Relaxed structures: F-43m ZnS(110) on I-42d CuBS2(101)

4 cells of ZnS(110) on 3 of CuBS2(101), with [1-1-1] along [1-3-1]; the film is strained by −1.8% and −4.2% in the plane and +2.8% along its normal. The learned potential PET-MAD placed the film on the substrate, for up to three pairs of terminations. DFT then relaxed up to 6 Å on each side of the interface, with the rest of the substrate held and the rest of the film rigid, and the same atoms of each slab alone.

The interface (30 B, 30 Cu, 100 S and 40 Zn atoms), relaxed in r2SCAN+rVV10:
200
Lattice="7.4615 5.1469 0 -7.4615 5.1469 0 0 0 53.76" pbc="T T F"
S -3.763 3.147 6.832
S 1.211 3.147 6.832
S -1.276 8.294 6.832
S -1.509 1.064 7.461
S -3.996 6.211 7.461
S 0.979 6.211 7.461
B -4.706 4.503 7.649
B 0.268 4.503 7.649
B 5.242 4.503 7.649
B -2.511 2.561 8.137
B 2.464 2.561 8.137
B -0.024 7.708 8.137
S -1.321 4.152 8.479
S 3.653 4.152 8.479
S 1.166 9.299 8.479
Cu -0.063 0.728 9.207
Cu -2.55 5.875 9.207
Cu 2.424 5.875 9.207
S 1.515 2.241 9.795
S -0.972 7.388 9.795
S 4.003 7.388 9.795
Cu -4.967 3.855 10.289
Cu 0.007 3.855 10.289
Cu 4.981 3.855 10.289
S -3.734 5.572 11.102
S 1.241 5.572 11.102
S 6.215 5.572 11.102
B -2.49 1.873 11.421
B 2.484 1.873 11.421
B -0.003 7.02 11.421
S -1.506 3.468 11.956
S 3.468 3.468 11.956
S 0.981 8.615 11.956
B -2.487 5.055 12.501
B 2.487 5.055 12.501
B 0 10.202 12.501
S 1.244 1.368 12.815
S -1.244 6.515 12.815
S 3.731 6.515 12.815
Cu 0 3.083 13.589
Cu -2.487 8.229 13.589
Cu 2.487 8.229 13.589
S -3.468 4.67 14.134
S 1.506 4.67 14.134
S 6.481 4.67 14.134
Cu -4.974 6.257 14.678
Cu 0 6.257 14.678
Cu 4.974 6.257 14.678
S -1.244 2.824 15.453
S 3.731 2.824 15.453
S 1.244 7.971 15.453
B -2.487 4.284 15.767
B 2.487 4.284 15.767
B 0 9.431 15.767
S 0.981 0.725 16.311
S -1.507 5.872 16.311
S 3.468 5.872 16.311
B 0 2.312 16.856
B -2.487 7.459 16.856
B 2.487 7.459 16.856
S -3.731 3.772 17.17
S 1.244 3.772 17.17
S -1.244 8.919 17.17
Cu -4.974 5.486 17.944
Cu 0 5.486 17.944
Cu 4.974 5.486 17.944
S -0.981 1.927 18.489
S -3.468 7.074 18.489
S 1.507 7.074 18.489
Cu -2.487 3.514 19.033
Cu 2.487 3.514 19.033
Cu 0 8.661 19.033
S -6.218 5.228 19.808
S -1.244 5.228 19.808
S 3.731 5.228 19.808
B 0 1.541 20.122
B -2.487 6.688 20.122
B 2.487 6.688 20.122
S -3.994 3.128 20.666
S 0.981 3.128 20.666
S -1.506 8.275 20.666
B -4.974 4.716 21.211
B 0 4.716 21.211
B 4.974 4.716 21.211
S -1.244 1.029 21.525
S -3.731 6.176 21.525
S 1.244 6.176 21.525
Cu -2.487 2.743 22.299
Cu 2.487 2.743 22.299
Cu 0 7.89 22.299
S -5.955 4.345 22.836
S -0.981 4.325 22.848
S 3.982 4.345 22.838
Cu -0.07 0.74 23.442
Cu -2.524 5.879 23.398
Cu 2.454 5.908 23.41
S 1.239 2.443 24.137
S -1.287 7.62 24.099
S 3.736 7.625 24.132
B -4.962 3.93 24.451
B -0.003 3.912 24.477
B 4.945 3.927 24.468
S 0.961 5.508 25.045
S -3.961 5.48 25.076
S 5.892 5.515 25.109
B -0.064 7.117 25.499
B 2.474 1.937 25.55
B -2.574 1.988 25.594
S 3.673 3.445 25.843
S 1.204 8.568 25.784
S -1.213 3.406 25.916
Cu 0.155 0.14 26.448
Cu 2.519 5.249 26.628
Cu -2.465 5.13 26.719
S -0.959 6.82 27.133
S 1.677 1.568 27.25
S 3.99 6.865 27.265
Cu 0.44 3.405 27.48
Cu -2.383 8.397 27.546
Cu 2.323 8.202 27.692
S -2.464 4.646 29.099
S 1.307 4.619 29.134
Zn -4.424 5.83 29.115
S -6.097 4.226 29.319
Zn 3.26 5.814 29.346
Zn -0.55 5.929 29.282
S 5.036 4.406 29.365
Zn -0.479 0.356 29.491
Zn -2.45 3.378 31.023
S -0.555 1.996 31.082
Zn 1.329 3.346 31.096
S -4.345 7.07 31.119
S 3.226 7.086 31.237
S -0.548 7.067 31.275
Zn -2.443 8.329 31.292
Zn 1.336 8.357 31.352
Zn -0.566 0.772 33.086
S -2.437 4.485 33.098
S 1.322 4.494 33.117
Zn -4.279 5.866 33.106
S 5.065 4.522 33.16
S -6.167 4.565 33.182
Zn -0.565 5.793 33.18
Zn 3.191 5.825 33.165
S -0.555 1.944 35.086
Zn -2.42 3.276 35.086
Zn 1.31 3.276 35.086
S -4.285 7.09 35.086
S -0.555 7.09 35.086
S 3.176 7.09 35.086
Zn -2.42 8.422 35.086
Zn 1.31 8.422 35.086
Zn -0.555 0.702 37.038
S -6.151 4.517 37.038
S -2.42 4.517 37.038
S 1.311 4.517 37.038
S 5.041 4.517 37.038
Zn -4.286 5.849 37.038
Zn -0.555 5.849 37.038
Zn 3.176 5.849 37.038
S -0.555 1.944 38.989
Zn -2.42 3.276 38.989
Zn 1.31 3.276 38.989
S -4.285 7.09 38.989
S -0.555 7.09 38.989
S 3.176 7.09 38.989
Zn -2.42 8.422 38.989
Zn 1.31 8.422 38.989
Zn -0.555 0.702 40.94
S -6.151 4.517 40.94
S -2.42 4.517 40.94
S 1.311 4.517 40.94
S 5.041 4.517 40.94
Zn -4.286 5.849 40.94
Zn -0.555 5.849 40.94
Zn 3.176 5.849 40.94
S -0.554 1.921 42.915
Zn -2.42 3.26 42.858
Zn 1.311 3.26 42.858
S -4.285 7.068 42.915
S -0.554 7.068 42.915
S 3.177 7.068 42.915
Zn -2.42 8.407 42.858
Zn 1.311 8.407 42.858
S -6.151 4.522 44.8
S -2.421 4.522 44.8
S 1.31 4.522 44.8
S 5.041 4.522 44.8
Zn -0.555 0.718 44.931
Zn -4.286 5.865 44.931
Zn -0.555 5.865 44.931
Zn 3.176 5.865 44.931
Zn -2.426 2.897 46.363
Zn 1.305 2.897 46.363
Zn -2.426 8.044 46.363
Zn 1.305 8.044 46.363
S -0.559 1.83 46.947
S -4.29 6.977 46.947
S -0.559 6.977 46.947
S 3.171 6.977 46.947

The strained slab of F-43m ZnS(110) alone (40 S and 40 Zn atoms), relaxed in r2SCAN+rVV10:
80
Lattice="7.4615 5.1469 0 -7.4615 5.1469 0 0 0 32" pbc="T T F"
S -6.147 4.409 7.063
S -2.417 4.41 7.065
S 1.315 4.41 7.065
S 5.046 4.409 7.064
Zn -4.283 5.478 7.647
Zn -0.552 5.477 7.647
Zn 3.179 5.477 7.647
Zn 6.91 5.477 7.647
Zn -2.412 3.298 9.083
Zn 1.319 3.298 9.083
Zn -2.412 8.445 9.083
Zn 1.319 8.445 9.082
S -0.548 1.954 9.213
S -4.278 7.1 9.214
S -0.547 7.101 9.213
S 3.183 7.101 9.213
S -6.144 4.5 11.103
S -2.412 4.501 11.104
S 1.318 4.501 11.103
S 5.049 4.501 11.103
Zn -0.547 0.693 11.154
Zn -4.277 5.84 11.155
Zn -0.547 5.84 11.154
Zn 3.184 5.84 11.154
S -0.546 1.95 13.076
Zn -2.411 3.282 13.075
Zn 1.32 3.282 13.075
S -4.276 7.097 13.076
S -0.546 7.097 13.076
S 3.185 7.097 13.076
Zn -2.411 8.429 13.075
Zn 1.32 8.429 13.075
Zn -0.546 0.709 15.027
S -6.142 4.524 15.027
S -2.411 4.524 15.027
S 1.32 4.524 15.027
S 5.05 4.524 15.027
Zn -4.277 5.856 15.027
Zn -0.546 5.856 15.027
Zn 3.185 5.856 15.027
S -0.546 1.95 16.978
Zn -2.411 3.282 16.978
Zn 1.32 3.282 16.978
S -4.276 7.097 16.978
S -0.546 7.097 16.978
S 3.185 7.097 16.978
Zn -2.411 8.429 16.978
Zn 1.32 8.429 16.978
Zn -0.546 0.709 18.929
S -6.142 4.524 18.929
S -2.411 4.524 18.929
S 1.32 4.524 18.929
S 5.05 4.524 18.929
Zn -4.277 5.856 18.929
Zn -0.546 5.856 18.929
Zn 3.185 5.856 18.929
Zn -2.411 3.267 20.847
Zn 1.32 3.267 20.847
Zn -2.411 8.414 20.847
Zn 1.32 8.414 20.847
S -0.545 1.927 20.904
S -4.276 7.074 20.904
S -0.545 7.074 20.904
S 3.186 7.074 20.904
S -6.142 4.529 22.789
S -2.411 4.529 22.789
S 1.319 4.529 22.789
S 5.05 4.529 22.789
Zn -0.546 0.725 22.92
Zn -4.277 5.872 22.92
Zn -0.546 5.872 22.92
Zn 3.185 5.872 22.92
Zn -2.417 2.904 24.352
Zn 1.314 2.904 24.352
Zn -2.417 8.05 24.352
Zn 1.314 8.05 24.352
S -0.55 1.837 24.937
S -4.281 6.984 24.937
S -0.55 6.984 24.937
S 3.18 6.984 24.937

The interface (30 B, 30 Cu, 100 S and 40 Zn atoms), relaxed in r2SCAN+rVV10:
200
Lattice="7.4615 5.1469 0 -7.4615 5.1469 0 0 0 53.76" pbc="T T F"
S -5.622 5.088 6.871
S -0.648 5.088 6.871
S 4.327 5.088 6.871
Cu -2.4 3.954 7.022
Cu 2.574 3.954 7.022
Cu 0.087 9.101 7.022
Cu 0.241 1.209 7.843
Cu -2.246 6.356 7.843
Cu 2.728 6.356 7.843
S -3.783 3.138 8.392
S 1.191 3.138 8.392
S -1.296 8.284 8.392
B -5.02 4.648 8.637
B -0.045 4.648 8.637
B 4.929 4.648 8.637
S -1.505 1.075 9.209
S -3.992 6.222 9.209
S 0.982 6.222 9.209
B -2.477 2.661 9.77
B 2.497 2.661 9.77
B 0.01 7.808 9.77
S -1.253 4.126 10.08
S 3.721 4.126 10.08
S 1.234 9.273 10.08
Cu -0.012 0.695 10.851
Cu -2.5 5.842 10.851
Cu 2.475 5.842 10.851
S 1.515 2.265 11.395
S -0.973 7.412 11.395
S 4.002 7.412 11.395
Cu -4.974 3.853 11.939
Cu 0 3.853 11.939
Cu 4.974 3.853 11.939
S -3.731 5.567 12.714
S 1.244 5.567 12.714
S 6.218 5.567 12.714
B -2.487 1.881 13.028
B 2.487 1.881 13.028
B 0 7.027 13.028
S -1.506 3.468 13.572
S 3.468 3.468 13.572
S 0.981 8.615 13.572
B -2.487 5.055 14.117
B 2.487 5.055 14.117
B 0 10.202 14.117
S 1.244 1.368 14.431
S -1.244 6.515 14.431
S 3.731 6.515 14.431
Cu 0 3.083 15.205
Cu -2.487 8.229 15.205
Cu 2.487 8.229 15.205
S -3.468 4.67 15.75
S 1.506 4.67 15.75
S 6.481 4.67 15.75
Cu -4.974 6.257 16.294
Cu 0 6.257 16.294
Cu 4.974 6.257 16.294
S -1.244 2.824 17.069
S 3.731 2.824 17.069
S 1.244 7.971 17.069
B -2.487 4.284 17.383
B 2.487 4.284 17.383
B 0 9.431 17.383
S 0.981 0.725 17.927
S -1.507 5.872 17.927
S 3.468 5.872 17.927
B 0 2.312 18.472
B -2.487 7.459 18.472
B 2.487 7.459 18.472
S -3.731 3.772 18.786
S 1.244 3.772 18.786
S -1.244 8.919 18.786
Cu -4.974 5.486 19.56
Cu 0 5.486 19.56
Cu 4.974 5.486 19.56
S -0.981 1.927 20.105
S -3.468 7.074 20.105
S 1.507 7.074 20.105
Cu -2.487 3.514 20.649
Cu 2.487 3.514 20.649
Cu 0 8.661 20.649
S -6.218 5.228 21.424
S -1.244 5.228 21.424
S 3.731 5.228 21.424
B 0 1.541 21.738
B -2.487 6.688 21.738
B 2.487 6.688 21.738
S -3.994 3.128 22.282
S 0.981 3.128 22.282
S -1.506 8.275 22.282
B -4.971 4.724 22.823
B -0.005 4.712 22.82
B 4.96 4.716 22.824
S -1.246 1.039 23.148
S -3.742 6.188 23.14
S 1.233 6.172 23.142
Cu 0.023 7.9 23.909
Cu -2.531 2.746 23.994
Cu 2.402 2.707 23.995
S 3.943 4.32 24.412
S -5.964 4.365 24.446
S -0.949 4.319 24.456
Cu 0.096 0.859 25.001
Cu 2.374 5.832 25.044
Cu -2.471 5.896 24.959
S -1.271 7.649 25.716
S 3.556 7.584 25.743
S 1.294 2.502 25.972
B 4.971 4.016 26.002
B -5.022 4.023 26.111
B -0.016 3.996 26.158
B -2.296 2.104 26.511
S 5.953 5.583 26.534
S -3.895 5.514 26.625
S 0.934 5.541 26.761
B -0.106 7.215 27.165
B 2.714 2.063 27.299
S -1.372 3.462 27.377
S 3.868 3.579 27.485
S 1.137 8.707 27.46
Zn -2.811 5.261 28.863
S -0.919 6.735 28.914
S -4.891 6.576 29.151
S 2.976 6.644 29.193
Zn -6.602 5.027 29.304
Zn 1.069 5.491 29.318
S -0.952 1.131 29.472
Zn 4.588 5.127 29.457
S -2.752 4.124 30.959
Zn -0.976 2.627 31.125
S 0.863 4.042 31.082
Zn -0.892 7.785 31.144
Zn 2.963 7.752 31.149
Zn 2.652 2.638 31.166
S 1.023 8.989 31.249
S 4.612 3.781 31.274
Zn -2.811 5.197 33.05
S -0.951 1.414 33.112
Zn -6.578 5.192 33.107
Zn 0.958 5.212 33.097
Zn 4.684 5.18 33.11
S -4.708 6.51 33.087
S -0.928 6.511 33.086
S 2.842 6.528 33.107
Zn -0.936 2.623 35.045
Zn 2.795 2.623 35.045
S -2.801 3.954 35.045
S 0.93 3.954 35.045
S 4.661 3.954 35.045
Zn -0.936 7.769 35.045
Zn 2.795 7.769 35.045
S 0.93 9.101 35.045
S -0.936 1.381 36.997
Zn -6.532 5.196 36.997
Zn -2.801 5.196 36.997
Zn 0.93 5.196 36.997
Zn 4.66 5.196 36.997
S -4.666 6.528 36.997
S -0.936 6.528 36.997
S 2.795 6.528 36.997
Zn -0.936 2.623 38.948
Zn 2.795 2.623 38.948
S -2.801 3.954 38.948
S 0.93 3.954 38.948
S 4.661 3.954 38.948
Zn -0.936 7.769 38.948
Zn 2.795 7.769 38.948
S 0.93 9.101 38.948
S -0.936 1.381 40.899
Zn -6.532 5.196 40.899
Zn -2.801 5.196 40.899
Zn 0.93 5.196 40.899
Zn 4.66 5.196 40.899
S -4.666 6.528 40.899
S -0.936 6.528 40.899
S 2.795 6.528 40.899
Zn -0.935 2.638 42.817
Zn 2.796 2.638 42.817
Zn -0.935 7.785 42.817
Zn 2.796 7.785 42.817
S -2.8 3.977 42.874
S 0.931 3.977 42.874
S 4.661 3.977 42.874
S 0.931 9.124 42.874
S -0.936 1.376 44.759
S -4.667 6.523 44.759
S -0.936 6.523 44.759
S 2.795 6.523 44.759
Zn -6.532 5.18 44.89
Zn -2.801 5.18 44.89
Zn 0.93 5.18 44.89
Zn 4.66 5.18 44.89
Zn -0.941 3.001 46.322
Zn 2.79 3.001 46.322
Zn -0.941 8.148 46.322
Zn 2.79 8.148 46.322
S -2.806 4.068 46.907
S 0.925 4.068 46.907
S 4.656 4.068 46.907
S 0.925 9.215 46.907
